Relaxed structures: I4/mcm Ta2Ni(110) on P63/mmc Ru(10-11)

3 cells of Ta2Ni(110) on 5 of Ru(10-11), with [1-11] along [2-1-1-3]; the film is strained by +4.5% and −0.6% in the plane and −1.8% along its normal. The learned potential PET-MAD placed the film on the substrate, for up to three pairs of terminations. DFT then relaxed up to 6 Å on each side of the interface, with the rest of the substrate held and the rest of the film rigid, and the same atoms of each slab alone.

The interface (18 Ni, 60 Ru and 36 Ta atoms), relaxed in r2SCAN+rVV10:
114
Lattice="1.3496 4.8653 0 -12.1462 4.8653 0 0 0 38.4" pbc="T T F"
Ru -10.798 4.692 7.553
Ru -8.099 4.692 7.553
Ru -5.4 4.692 7.553
Ru -2.7 4.692 7.553
Ru -0.001 4.692 7.553
Ru -4.049 2.472 7.837
Ru -1.35 2.472 7.837
Ru -10.797 7.337 7.837
Ru -8.098 7.337 7.837
Ru -5.398 7.337 7.837
Ru -0.002 0.918 9.509
Ru -9.449 5.783 9.509
Ru -6.75 5.783 9.509
Ru -4.051 5.783 9.509
Ru -1.352 5.783 9.509
Ru -8.098 3.544 9.813
Ru -5.399 3.544 9.813
Ru -2.7 3.544 9.813
Ru 0 3.544 9.813
Ru -9.448 8.409 9.813
Ru -4.049 2.057 11.562
Ru -1.35 2.057 11.562
Ru -10.797 6.922 11.562
Ru -8.098 6.922 11.562
Ru -5.399 6.922 11.562
Ru -9.448 4.677 11.899
Ru -6.748 4.677 11.899
Ru -4.049 4.677 11.899
Ru -1.35 4.677 11.899
Ru -10.797 9.542 11.899
Ru -5.393 3.175 13.603
Ru -2.695 3.171 13.583
Ru 0.012 3.199 13.615
Ru -6.747 8.047 13.591
Ru -9.442 8.055 13.603
Ru -1.345 0.954 13.939
Ru -10.783 5.816 13.932
Ru -8.089 5.797 13.937
Ru -5.388 5.793 13.934
Ru -2.698 5.789 13.927
Ru -6.756 4.265 15.645
Ru -1.333 4.325 15.619
Ru -10.763 9.213 15.614
Ru -9.452 4.339 15.659
Ru -4.055 4.294 15.68
Ru -6.758 6.878 15.936
Ru -2.704 2.078 15.973
Ru 0.036 2.112 16.044
Ru -9.476 6.912 16.02
Ru -4.056 6.921 15.997
Ru -1.293 0.592 17.642
Ru -2.699 5.446 17.637
Ru -5.405 5.315 17.666
Ru -8.054 5.42 17.751
Ru -10.751 5.463 17.897
Ru -8.051 7.99 17.889
Ru -6.819 3.014 18.018
Ru -1.431 3.226 17.993
Ru -10.778 8.158 18.018
Ru -3.996 3.14 18.306
Ta -1.035 5.455 19.831
Ta -3.936 6.074 19.776
Ta -9.451 6.974 19.848
Ta -0.208 2.489 19.941
Ta -5.9 4.037 20.026
Ta -8.856 4.232 20.001
Ta -3.079 3.271 20.887
Ta -11.652 4.762 20.96
Ta -6.67 6.567 21.048
Ni -0.613 4.026 21.901
Ni -2.425 5.679 21.877
Ni -5.538 2.477 21.954
Ni -7.358 4.081 22.033
Ni -9.163 5.662 21.997
Ni -10.94 7.254 21.962
Ta -1.294 1.595 22.638
Ta -4.857 4.913 22.67
Ta -8.504 8.087 22.688
Ta -2.078 4.251 24.049
Ta -4.061 2.224 24.054
Ta 0.844 3.837 24.062
Ta -7.675 5.497 24.106
Ta -10.654 5.854 24.084
Ta -5.662 7.494 24.09
Ta -1.28 1.617 25.433
Ta -4.879 4.86 25.433
Ta -8.478 8.104 25.433
Ni -5.557 2.428 26.203
Ni -7.356 4.05 26.194
Ni -0.609 4.05 26.203
Ni -9.156 5.672 26.203
Ni -2.408 5.671 26.194
Ni -10.955 7.293 26.194
Ta -3.078 3.24 26.936
Ta -11.626 4.862 26.936
Ta -6.677 6.484 26.936
Ta -0.291 2.625 28.301
Ta -5.881 3.856 28.305
Ta -8.838 4.247 28.301
Ta -0.932 5.477 28.305
Ta -3.889 5.868 28.301
Ta -9.48 7.099 28.305
Ta -3.082 3.24 29.631
Ta -11.63 4.862 29.631
Ta -6.681 6.484 29.631
Ni -5.557 2.431 30.449
Ni -0.608 4.053 30.449
Ni -9.156 5.675 30.449
Ni -7.358 4.052 30.468
Ni -2.41 5.674 30.468
Ni -10.957 7.295 30.468
Ta -1.281 1.62 30.909
Ta -4.88 4.864 30.909
Ta -8.479 8.107 30.909

The strained slab of I4/mcm Ta2Ni(110) alone (18 Ni and 36 Ta atoms), relaxed in r2SCAN+rVV10:
54
Lattice="1.3496 4.8653 0 -12.1462 4.8653 0 0 0 24" pbc="T T F"
Ta -0.26 2.576 6.482
Ta -5.843 3.874 6.482
Ta -8.807 4.199 6.483
Ta -0.896 5.494 6.482
Ta -3.858 5.822 6.482
Ta -9.443 7.117 6.482
Ta -3.051 3.225 7.497
Ta -11.599 4.847 7.497
Ta -6.65 6.469 7.497
Ni -5.526 2.414 8.475
Ni -7.325 4.036 8.513
Ni -0.577 4.036 8.475
Ni -9.125 5.658 8.474
Ni -2.377 5.658 8.513
Ni -10.924 7.28 8.513
Ta -1.252 1.603 9.218
Ta -4.851 4.847 9.219
Ta -8.45 8.09 9.219
Ta -4.057 2.214 10.623
Ta 0.891 3.836 10.623
Ta -2.047 4.236 10.622
Ta -7.656 5.458 10.623
Ta -10.594 5.858 10.622
Ta -5.646 7.479 10.622
Ta -1.25 1.603 11.989
Ta -4.849 4.847 11.989
Ta -8.447 8.09 11.989
Ni -7.326 4.036 12.75
Ni -2.378 5.658 12.75
Ni -10.925 7.279 12.75
Ni -5.527 2.414 12.759
Ni -0.579 4.036 12.759
Ni -9.126 5.658 12.759
Ta -3.048 3.226 13.492
Ta -11.595 4.848 13.492
Ta -6.647 6.47 13.492
Ta -0.26 2.611 14.857
Ta -5.851 3.842 14.861
Ta -8.808 4.233 14.857
Ta -0.902 5.463 14.861
Ta -3.859 5.855 14.857
Ta -9.45 7.085 14.861
Ta -3.052 3.226 16.188
Ta -11.6 4.848 16.188
Ta -6.651 6.47 16.188
Ni -5.527 2.418 17.005
Ni -7.328 4.038 17.024
Ni -0.578 4.039 17.005
Ni -9.125 5.661 17.005
Ni -2.38 5.66 17.024
Ni -10.927 7.282 17.024
Ta -1.251 1.606 17.465
Ta -4.85 4.85 17.465
Ta -8.449 8.093 17.465

The interface (18 Ni, 60 Ru and 36 Ta atoms), relaxed in r2SCAN+rVV10:
114
Lattice="1.3496 4.8653 0 -12.1462 4.8653 0 0 0 38.4" pbc="T T F"
Ru -10.798 4.692 7.617
Ru -8.099 4.692 7.617
Ru -5.4 4.692 7.617
Ru -2.7 4.692 7.617
Ru -0.001 4.692 7.617
Ru -4.049 2.472 7.902
Ru -1.35 2.472 7.902
Ru -10.797 7.337 7.902
Ru -8.098 7.337 7.902
Ru -5.398 7.337 7.902
Ru -0.002 0.918 9.573
Ru -9.449 5.783 9.573
Ru -6.75 5.783 9.573
Ru -4.051 5.783 9.573
Ru -1.352 5.783 9.573
Ru -8.098 3.544 9.877
Ru -5.399 3.544 9.877
Ru -2.7 3.544 9.877
Ru 0 3.544 9.877
Ru -9.448 8.409 9.877
Ru -4.049 2.057 11.627
Ru -1.35 2.057 11.627
Ru -10.797 6.922 11.627
Ru -8.098 6.922 11.627
Ru -5.399 6.922 11.627
Ru -9.448 4.677 11.964
Ru -6.748 4.677 11.964
Ru -4.049 4.677 11.964
Ru -1.35 4.677 11.964
Ru -10.797 9.542 11.964
Ru 0.003 3.169 13.646
Ru -5.397 3.193 13.652
Ru -2.683 3.196 13.681
Ru -6.741 8.034 13.668
Ru -9.451 8.055 13.687
Ru -1.339 0.928 13.992
Ru -10.785 5.794 14.014
Ru -8.1 5.796 13.993
Ru -5.408 5.809 14.002
Ru -2.688 5.826 13.983
Ru -9.44 4.31 15.72
Ru -6.754 4.321 15.719
Ru -4.018 4.335 15.663
Ru -1.349 4.337 15.674
Ru -10.811 9.154 15.702
Ru -0.07 2.022 16.035
Ru -4.03 6.952 16.03
Ru -2.676 2.075 16.09
Ru -9.409 6.919 16.09
Ru -6.73 6.956 16.107
Ru -10.777 5.357 17.693
Ru -5.307 5.444 17.725
Ru -2.687 5.458 17.733
Ru -8.149 5.339 17.768
Ru -4.109 3.235 18.025
Ru -1.294 3.265 17.971
Ru -10.873 7.908 17.983
Ru -6.682 3.199 18.062
Ru -1.288 0.534 18.349
Ru -8.087 7.923 18.427
Ta -6.574 5.943 19.725
Ta -2.76 2.252 19.758
Ni -3.998 6.561 19.939
Ta -9.987 9.122 19.918
Ni -0.277 3.387 20.243
Ni -2.172 4.797 20.154
Ni -8.906 4.957 20.244
Ni -10.626 6.634 20.194
Ni -7.158 3.395 20.389
Ta -4.638 4.131 20.928
Ta -0.982 0.947 21.218
Ta -8.259 7.391 21.243
Ta -1.843 3.552 22.445
Ta -2.543 6.357 22.391
Ta -5.387 6.777 22.422
Ta -7.427 4.756 22.5
Ta -10.354 5.186 22.507
Ta -11.034 8.003 22.483
Ta -4.621 4.146 23.764
Ta -1.034 0.92 23.882
Ta -8.22 7.394 23.892
Ni -7.101 3.343 24.609
Ni -0.354 3.343 24.617
Ni -8.901 4.965 24.617
Ni -2.153 4.965 24.609
Ni -10.7 6.586 24.609
Ni -3.953 6.587 24.617
Ta -2.824 2.532 25.378
Ta -6.422 5.776 25.378
Ta -10.021 9.019 25.378
Ta -0.039 1.911 26.712
Ta -5.615 3.155 26.713
Ta -8.586 3.533 26.712
Ta -0.667 4.776 26.713
Ta -3.638 5.154 26.712
Ta -9.214 6.398 26.713
Ta -2.827 2.534 28.137
Ta -6.426 5.778 28.137
Ta -10.025 9.021 28.137
Ni -7.101 3.343 28.832
Ni -0.353 3.344 28.831
Ni -8.901 4.965 28.831
Ni -2.153 4.964 28.832
Ni -10.7 6.586 28.832
Ni -3.952 6.587 28.831
Ta -1.024 0.915 29.834
Ta -4.623 4.158 29.834
Ta -8.222 7.402 29.834
Ta -3.79 1.557 30.826
Ta -1.868 3.512 30.829
Ta -7.389 4.8 30.826
Ta -10.415 5.134 30.829
Ta -5.467 6.755 30.829
Ta -10.988 8.044 30.826

The strained slab of I4/mcm Ta2Ni(110) alone (18 Ni and 36 Ta atoms), relaxed in r2SCAN+rVV10:
54
Lattice="1.3496 4.8653 0 -12.1462 4.8653 0 0 0 24" pbc="T T F"
Ta -2.81 2.515 6.459
Ta -6.409 5.758 6.459
Ta -10.007 9.002 6.459
Ni -0.336 3.326 6.924
Ni -8.883 4.948 6.924
Ni -3.935 6.57 6.924
Ni -7.084 3.326 6.954
Ni -2.135 4.948 6.954
Ni -10.682 6.57 6.954
Ta -1.01 0.893 7.785
Ta -4.609 4.137 7.785
Ta -8.208 7.38 7.785
Ta -1.809 3.524 9.098
Ta -7.411 4.75 9.099
Ta -10.356 5.146 9.098
Ta -2.462 6.371 9.099
Ta -5.407 6.767 9.098
Ta -11.009 7.993 9.099
Ta -1.01 0.892 10.496
Ta -4.609 4.136 10.496
Ta -8.208 7.379 10.496
Ni -7.084 3.326 11.245
Ni -2.135 4.948 11.245
Ni -10.683 6.569 11.245
Ni -0.336 3.326 11.254
Ni -8.884 4.948 11.254
Ni -3.935 6.57 11.254
Ta -2.806 2.515 12.014
Ta -6.405 5.759 12.014
Ta -10.004 9.002 12.014
Ta -0.022 1.894 13.348
Ta -5.598 3.138 13.35
Ta -8.569 3.516 13.348
Ta -0.649 4.76 13.35
Ta -3.621 5.137 13.348
Ta -9.197 6.381 13.35
Ta -2.81 2.518 14.774
Ta -6.409 5.761 14.774
Ta -10.008 9.004 14.774
Ni -7.084 3.326 15.469
Ni -0.336 3.327 15.468
Ni -8.883 4.949 15.468
Ni -2.135 4.947 15.469
Ni -10.683 6.569 15.469
Ni -3.935 6.57 15.468
Ta -1.007 0.898 16.471
Ta -4.606 4.141 16.471
Ta -8.205 7.385 16.471
Ta -3.773 1.54 17.462
Ta -1.85 3.495 17.465
Ta -7.371 4.784 17.462
Ta -10.398 5.117 17.465
Ta -5.449 6.738 17.465
Ta -10.97 8.027 17.462

The interface (18 Ni, 60 Ru and 36 Ta atoms), relaxed in r2SCAN+rVV10:
114
Lattice="1.3496 4.8653 0 -12.1462 4.8653 0 0 0 38.4" pbc="T T F"
Ru -10.798 4.692 7.344
Ru -8.099 4.692 7.344
Ru -5.4 4.692 7.344
Ru -2.7 4.692 7.344
Ru -0.001 4.692 7.344
Ru -4.049 2.472 7.629
Ru -1.35 2.472 7.629
Ru -10.797 7.337 7.629
Ru -8.098 7.337 7.629
Ru -5.398 7.337 7.629
Ru -0.002 0.918 9.3
Ru -9.449 5.783 9.3
Ru -6.75 5.783 9.3
Ru -4.051 5.783 9.3
Ru -1.352 5.783 9.3
Ru -8.098 3.544 9.605
Ru -5.399 3.544 9.605
Ru -2.7 3.544 9.605
Ru 0 3.544 9.605
Ru -9.448 8.409 9.605
Ru -4.049 2.057 11.354
Ru -1.35 2.057 11.354
Ru -10.797 6.922 11.354
Ru -8.098 6.922 11.354
Ru -5.399 6.922 11.354
Ru -9.448 4.677 11.691
Ru -6.748 4.677 11.691
Ru -4.049 4.677 11.691
Ru -1.35 4.677 11.691
Ru -10.797 9.542 11.691
Ru -5.397 3.171 13.39
Ru -2.695 3.174 13.381
Ru 0.004 3.188 13.408
Ru -9.449 8.048 13.376
Ru -6.749 8.051 13.395
Ru -1.339 0.938 13.735
Ru -10.793 5.802 13.725
Ru -8.098 5.803 13.72
Ru -5.396 5.787 13.724
Ru -2.7 5.794 13.729
Ru -9.455 4.296 15.402
Ru -6.759 4.299 15.437
Ru -4.054 4.312 15.444
Ru -1.332 4.309 15.421
Ru -10.775 9.207 15.47
Ru -2.697 2.077 15.769
Ru 0.038 2.083 15.85
Ru -9.48 6.912 15.772
Ru -6.743 6.927 15.764
Ru -4.044 6.923 15.801
Ru -1.343 0.562 17.411
Ru -8.118 5.411 17.461
Ru -5.415 5.378 17.452
Ru -2.69 5.427 17.467
Ru -10.78 5.467 17.639
Ru -8.107 8.028 17.691
Ru -4.065 3.175 17.831
Ru -1.378 3.175 17.8
Ru -6.768 3.167 17.853
Ru -10.776 8.091 17.872
Ni -6.796 6.45 19.284
Ni -2.706 1.634 19.413
Ta -4.096 6.363 19.493
Ni -9.281 6.744 19.489
Ni -0.086 4.454 19.601
Ta 0.023 1.792 19.67
Ta -8.652 4.164 19.822
Ni -5.456 4.235 19.837
Ni -2.783 4.228 19.751
Ta -10.486 8.819 21.268
Ta -3.525 2.508 21.517
Ta -7.047 5.773 21.539
Ta -6.512 2.943 21.631
Ta -1.353 4.457 21.63
Ta -10.068 6.057 21.647
Ta -4.235 5.147 22.564
Ta -0.612 1.843 22.71
Ta -7.852 8.373 22.748
Ni -4.92 2.706 23.6
Ni -6.702 4.349 23.624
Ni 0.1 4.31 23.553
Ni -8.505 5.945 23.627
Ni -1.757 5.949 23.575
Ni -10.299 7.581 23.593
Ta -2.434 3.507 24.338
Ta -10.982 5.129 24.338
Ta -6.033 6.751 24.338
Ta -1.637 0.876 25.715
Ta 0.361 2.894 25.713
Ta -5.236 4.12 25.715
Ta -8.186 4.516 25.713
Ta -3.237 6.137 25.713
Ta -8.835 7.363 25.715
Ta -2.433 3.507 27.058
Ta -10.981 5.129 27.058
Ta -6.032 6.751 27.058
Ni -4.909 2.694 27.85
Ni -6.71 4.315 27.857
Ni 0.039 4.316 27.85
Ni -8.508 5.938 27.85
Ni -1.761 5.937 27.857
Ni -10.309 7.559 27.857
Ta -0.637 1.884 28.574
Ta -4.236 5.128 28.574
Ta -7.835 8.371 28.574
Ta -3.455 2.476 29.963
Ta -6.366 2.912 29.962
Ta -1.417 4.533 29.962
Ta -7.054 5.719 29.963
Ta -9.965 6.155 29.962
Ta -10.653 8.963 29.963
Ta -0.64 1.884 31.09
Ta -4.239 5.128 31.09
Ta -7.837 8.371 31.09

The strained slab of I4/mcm Ta2Ni(110) alone (18 Ni and 36 Ta atoms), relaxed in r2SCAN+rVV10:
54
Lattice="1.3496 4.8653 0 -12.1462 4.8653 0 0 0 25.6" pbc="T T F"
Ni -4.923 2.647 6.947
Ni 0.025 4.269 6.947
Ni -8.522 5.891 6.947
Ni -6.725 4.267 6.973
Ni -1.776 5.888 6.973
Ni -10.324 7.51 6.973
Ta -0.654 1.839 7.678
Ta -4.253 5.082 7.678
Ta -7.851 8.325 7.678
Ta -3.453 2.458 8.999
Ta -6.396 2.834 9
Ta -1.447 4.456 9
Ta -7.051 5.702 8.999
Ta -9.995 6.077 9
Ta -10.65 8.945 8.999
Ta -0.65 1.835 10.34
Ta -4.249 5.079 10.34
Ta -7.848 8.322 10.34
Ni -4.924 2.647 11.114
Ni -6.724 4.268 11.099
Ni 0.025 4.268 11.114
Ni -8.523 5.89 11.114
Ni -1.775 5.89 11.099
Ni -10.323 7.512 11.099
Ta -2.449 3.457 11.872
Ta -10.996 5.079 11.872
Ta -6.048 6.7 11.872
Ta -1.652 0.826 13.249
Ta 0.347 2.843 13.247
Ta -5.251 4.069 13.249
Ta -8.2 4.465 13.247
Ta -3.252 6.087 13.247
Ta -8.85 7.312 13.249
Ta -2.448 3.457 14.591
Ta -10.996 5.079 14.591
Ta -6.047 6.7 14.591
Ni -4.924 2.643 15.384
Ni -6.724 4.265 15.391
Ni 0.025 4.265 15.384
Ni -8.523 5.887 15.384
Ni -1.776 5.886 15.391
Ni -10.323 7.508 15.391
Ta -0.652 1.834 16.108
Ta -4.251 5.077 16.108
Ta -7.85 8.321 16.108
Ta -3.469 2.425 17.497
Ta -6.38 2.861 17.495
Ta -1.432 4.483 17.495
Ta -7.068 5.669 17.497
Ta -9.979 6.104 17.495
Ta -10.667 8.912 17.497
Ta -0.654 1.834 18.624
Ta -4.253 5.077 18.624
Ta -7.852 8.321 18.624
